Relaxed structures: Pm-3m Ni3Ge(111) on Fm-3m Cu(111)

1 cell of Ni3Ge(111) on 4 of Cu(111), with [1-10] along [10-1]; the film is strained by +1.3% and +1.3% in the plane and −0.8% along its normal. The learned potential PET-MAD placed the film on the substrate, for up to three pairs of terminations. DFT then relaxed up to 6 Å on each side of the interface, with the rest of the substrate held and the rest of the film rigid, and the same atoms of each slab alone.

The strained slab of Pm-3m Ni3Ge(111) alone (6 Ge and 18 Ni atoms), relaxed in r2SCAN+rVV10:
24
Lattice="5.0479 0 0 -2.5239 4.3716 0 0 0 24" pbc="T T F"
Ge 1.258 0.727 6.902
Ni 3.781 0.726 7.008
Ni -0.004 2.913 7.008
Ni 2.515 2.915 7.015
Ni 0.002 1.451 8.98
Ni 2.521 1.451 8.982
Ni -1.262 3.641 8.982
Ge 1.261 3.639 8.973
Ni 1.261 2.184 10.988
Ge 3.786 2.181 10.992
Ni -0.001 4.367 10.989
Ni 2.52 4.366 10.988
Ge 1.265 0.724 12.998
Ni 3.786 0.723 13.006
Ni 0.001 2.907 13.006
Ni 2.527 2.908 13.004
Ni -0.009 1.456 15.007
Ni 2.527 1.459 15.005
Ni -1.26 3.633 15.003
Ge 1.267 3.638 15.01
Ni 1.265 2.188 16.975
Ni 0.009 4.362 16.97
Ni 2.522 4.366 16.975
Ge 3.784 2.182 17.073
